Relaxed structures from a DFT study of C at the asymmetric 52.2° grain boundary (3 -4 0)/(2 -11 10) (Σ75) in CsCl-type RuAl

They can include metastable forms and reference structures, such as a clean host or a free molecule. Learned potentials proposed many of the starting structures, and made any amorphous part.

A form of the boundary (Al155C12Ru155), relaxed in r2SCAN:
322
Lattice="8.9491 0 0.003 -2.983 14.9152 -0.0075 2.3298 -1.0602 32.0093" pbc="T T T"
Ru -1.491 7.458 0
Ru 1.492 7.459 -0.005
Ru 4.474 7.457 0
Al 0.001 5.367 0.272
Al 2.984 5.365 0.262
Al 5.971 5.365 0.266
Ru 1.488 3.277 0.579
Ru 4.475 3.283 0.593
Ru 7.462 3.281 0.584
Al -0.013 1.188 0.892
Al 2.986 1.195 0.899
Al 5.967 1.197 0.89
Ru -1.492 14.019 1.202
Ru 1.492 14.025 1.194
Ru 4.461 14.017 1.193
Al 0.012 11.93 1.488
Al 2.966 11.93 1.498
Al 5.962 11.937 1.51
Ru -1.486 9.849 1.82
Ru 1.494 9.843 1.821
Ru 4.475 9.849 1.821
Al 0.005 7.753 2.093
Al 3 7.758 2.099
Al 5.974 7.759 2.098
Ru 1.511 5.662 2.348
Ru 4.483 5.662 2.346
Ru 7.46 5.66 2.36
Al 0.002 3.574 2.671
Al 2.972 3.57 2.671
Al 5.969 3.581 2.683
Ru 1.476 1.482 2.97
Ru 4.479 1.495 2.98
Ru 7.432 1.494 3
Al 0.013 14.328 3.29
Al 2.96 14.322 3.3
Al 5.928 14.335 3.266
Ru -1.468 12.23 3.57
Ru 1.478 12.233 3.601
Ru 4.436 12.23 3.579
Al 0.009 10.157 3.948
Al 2.981 10.151 3.942
Al 5.978 10.157 3.911
Ru 1.513 8.067 4.17
Ru 4.502 8.065 4.202
Ru 7.481 8.081 4.182
Al 0.027 5.949 4.381
Al 3.029 5.958 4.415
Al 5.971 5.956 4.421
Ru 7.468 3.847 4.784
Ru 1.479 3.859 4.767
Ru 4.457 3.869 4.755
Al 2.969 1.81 5.038
Al -0.02 1.793 5.071
Al 5.918 1.826 5.125
Ru -1.511 14.666 5.338
Al 5.963 12.69 5.437
Ru 1.463 14.656 5.433
Ru 4.397 14.682 5.441
Al 0.016 12.532 5.674
Al 2.898 12.528 5.661
Ru 1.498 10.434 6.088
Ru 4.541 10.434 6.058
Ru -1.516 10.452 6.124
Al 6.032 8.319 6.291
Al 0.063 8.367 6.273
Al 3.044 8.357 6.272
Ru 1.551 6.261 6.464
Ru 7.545 6.257 6.451
Ru 4.532 6.235 6.58
Al 5.959 4.251 6.707
Al 0.013 4.204 6.81
Al 2.94 4.197 6.804
C 5.975 11.531 7.062
Al 8.922 -0.078 7.341
Al 2.872 0.038 7.343
Ru 1.419 2.147 7.275
Ru 4.362 2.207 7.311
Al 5.831 0.031 7.508
Ru 7.32 2.236 7.612
Ru 4.429 12.774 7.642
Ru -1.509 12.825 7.755
Ru 1.388 12.73 8.078
Al 0.023 10.609 8.204
Al 3.005 10.708 8.154
Al 0.15 6.411 8.412
Al 3.022 6.363 8.45
C 5.677 3.13 8.512
Al 6.203 6.354 8.456
Ru 1.664 8.536 8.473
Ru 7.663 8.467 8.497
C 9.006 1.63 8.575
Ru 4.615 8.463 8.572
Ru 5.912 10.597 8.691
Ru 4.488 4.444 9.513
Ru 1.279 0.404 9.582
Al 5.769 13.205 9.65
Al 3.772 -0.289 9.731
C 3.136 9.084 9.661
Ru 3.239 13.771 9.705
Ru 5.35 1.666 9.83
Al 2.806 2.465 9.761
C 7.475 10.267 9.801
C 2.194 11.979 9.845
Ru 0.243 3.106 9.873
Al 7.695 0.949 10.044
Al 6.821 3.807 10.271
Al 1.531 5.251 10.508
Ru 7.916 6.046 10.482
Ru 3.024 7.347 10.7
Al 5.426 6.647 10.839
Al 0.529 8.003 10.801
Ru 6.991 8.683 10.958
Ru 2.146 10.165 10.955
Al 4.634 9.442 11.147
Ru 6.251 11.407 11.276
Al -0.277 10.773 11.356
Ru 1.227 12.803 11.398
Al 3.797 12.165 11.52
Al -1.23 13.608 11.664
Ru 3.221 0.778 11.836
Ru 5.259 14.249 11.788
Al 5.705 0.054 11.919
Al 0.744 1.478 11.981
Ru 7.2 2.155 12.134
Al 4.706 2.827 12.129
Ru 2.228 3.537 12.135
Al 8.652 4.25 12.373
Ru 6.112 4.899 12.479
Al 3.615 5.633 12.664
Ru 1.136 6.346 12.708
Al 7.583 7.011 12.881
Ru 5.083 7.734 12.99
Al 2.618 8.42 13.066
Ru 0.157 9.093 13.09
Al 6.636 9.804 13.3
Ru 4.144 10.51 13.331
Al 1.667 11.194 13.447
Ru -0.794 11.915 13.513
Al 5.687 12.571 13.659
Ru 3.169 13.274 13.735
Al 0.701 14.006 13.795
Ru 1.211 -0.213 13.925
Al 7.659 0.448 14.037
Ru 5.17 1.169 14.109
Al 2.685 1.868 14.147
Ru 9.152 2.549 14.27
Al 6.654 3.247 14.408
Ru 4.157 3.922 14.45
Al 1.681 4.617 14.533
Ru 8.133 5.315 14.698
Al 5.644 5.998 14.795
Ru 3.143 6.728 14.937
Al 0.649 7.427 15.016
Ru 7.12 8.119 15.154
Al 4.627 8.84 15.263
Ru 2.147 9.513 15.313
Al -0.334 10.209 15.419
Ru 6.132 10.902 15.552
Al 3.647 11.587 15.629
Ru 1.159 12.295 15.714
Al -1.314 12.979 15.808
Ru 5.145 13.673 15.923
Al 2.662 14.378 15.997
Ru 3.151 0.182 16.081
Al 9.61 0.876 16.197
Ru 7.136 1.56 16.291
Al 4.649 2.268 16.376
Ru 2.164 2.953 16.453
Al 8.63 3.646 16.585
Ru 6.149 4.342 16.692
Al 3.669 5.015 16.742
Ru 1.176 5.736 16.851
Al 7.647 6.428 16.989
Ru 5.153 7.127 17.068
Al 2.652 7.857 17.21
Ru 0.162 8.54 17.307
Al 6.615 9.238 17.472
Ru 4.139 9.933 17.555
Al 1.642 10.608 17.597
Ru -0.856 11.306 17.735
Al 5.611 11.987 17.858
Ru 3.126 12.686 17.895
Al 0.637 13.407 17.968
Ru 7.085 14.068 18.079
Al 7.595 -0.151 18.21
Ru 5.126 0.581 18.27
Al 2.609 1.284 18.346
Ru 9.09 1.94 18.492
Al 6.629 2.661 18.558
Ru 4.152 3.345 18.674
Al 1.66 4.051 18.705
Ru 8.139 4.762 18.915
Al 5.678 5.435 18.939
Ru 3.213 6.121 19.015
Al 0.713 6.844 19.124
Ru 7.16 7.51 19.297
Al 4.681 8.222 19.34
Ru 2.184 8.956 19.526
Al -0.356 9.605 19.632
Ru 6.068 10.318 19.869
Al 3.59 11.028 19.875
Ru 1.096 11.7 19.871
Al 7.552 12.377 20.023
Al 2.591 13.801 20.086
Ru 3.037 -0.394 20.217
Ru 5.075 13.077 20.169
Al 9.526 0.247 20.341
Al 4.499 1.69 20.484
Ru 7.069 1.052 20.607
Al 8.573 3.082 20.649
Ru 2.045 2.448 20.729
Al 3.662 4.413 20.858
Ru 1.305 5.172 21.047
Ru 6.15 3.69 21.05
Al 7.766 5.852 21.203
Al 2.87 7.208 21.165
Ru 5.272 6.508 21.305
Ru 0.38 7.809 21.523
Al 6.765 8.604 21.496
Al 1.474 10.048 21.734
Al 0.6 12.906 21.961
Ru 8.053 10.749 22.132
C 6.101 1.876 22.16
C 0.821 3.588 22.204
Al 5.49 11.39 22.244
Ru 2.946 12.189 22.175
Ru 5.057 0.084 22.3
C 5.16 4.771 22.344
Al 4.523 14.144 22.274
Al 2.527 0.65 22.355
Ru 7.017 13.451 22.423
Ru 3.808 9.411 22.492
Ru 2.384 3.258 23.314
Ru 3.681 5.392 23.433
C -0.71 12.225 23.43
Ru 6.631 5.319 23.531
Ru 0.633 5.388 23.508
Al 2.093 7.501 23.548
C 2.619 10.725 23.493
Al 8.145 7.444 23.593
Al 5.274 7.492 23.555
Al 8.273 3.246 23.801
Ru 6.908 1.125 23.927
Al 5.291 3.147 23.85
Ru 9.805 1.03 24.25
Ru 3.867 1.081 24.363
Ru 0.976 11.619 24.393
Al 2.465 13.824 24.497
Ru 3.934 11.648 24.694
Ru 6.877 11.708 24.73
Al 5.423 13.817 24.662
Al -0.626 13.933 24.663
C 2.321 2.324 24.943
Al 5.356 9.658 25.2
Al 8.283 9.651 25.194
Al 2.337 9.604 25.298
Ru 3.764 7.62 25.425
Ru 6.745 7.594 25.541
Ru 0.751 7.598 25.554
Al 2.263 5.536 25.714
Al 5.252 5.498 25.733
Al 8.233 5.488 25.732
Ru 3.755 3.421 25.947
Ru 6.797 3.421 25.917
Ru 9.812 3.403 25.881
Al 5.398 1.327 26.344
Al 8.28 1.323 26.331
Ru 3.899 -0.827 26.564
Ru 6.833 -0.801 26.571
Al 2.333 1.165 26.568
Ru 9.807 -0.811 26.667
Al 2.378 12.029 26.879
Al 8.316 12.062 26.934
Al 5.327 12.045 26.966
Ru 0.828 10.008 27.221
Ru 3.839 9.986 27.25
Ru 6.817 9.996 27.238
Al 2.325 7.899 27.584
Al 5.267 7.897 27.59
Al 8.269 7.906 27.623
Ru 0.814 5.774 27.822
Ru 3.794 5.79 27.802
Ru 6.783 5.788 27.835
Al 2.317 3.698 28.094
Al 5.315 3.704 28.063
Al 8.287 3.698 28.057
Ru 3.86 1.625 28.426
Ru 6.818 1.622 28.404
Ru 9.764 1.625 28.435
Al 2.368 -0.48 28.738
Al 5.336 -0.467 28.704
Al 8.283 -0.473 28.715
Ru 0.864 12.361 29.004
Ru 3.817 12.36 29.025
Ru 6.819 12.373 29.035
Al 2.327 10.274 29.322
Al 5.324 10.285 29.334
Al 8.294 10.281 29.333
Ru 0.836 8.195 29.645
Ru 3.813 8.193 29.659
Ru 6.785 8.193 29.656
Al 2.322 6.096 29.906
Al 5.295 6.097 29.905
Al 8.291 6.102 29.912
Ru 3.82 4.006 30.183
Ru 6.802 4.012 30.184
Ru 9.782 4.006 30.185
Al 2.334 1.918 30.495
Al 5.33 1.925 30.507
Al 8.284 1.925 30.517
Ru 3.835 -0.162 30.812
Ru 6.804 -0.17 30.811
Ru 9.788 -0.164 30.802
Al 2.329 12.658 31.114
Al 5.31 12.66 31.106
Al 8.309 12.667 31.113
Ru 0.834 10.574 31.421
Ru 3.821 10.572 31.412
Ru 6.808 10.578 31.425
Al 2.325 8.49 31.739
Al 5.312 8.49 31.743
Al 8.294 8.488 31.733
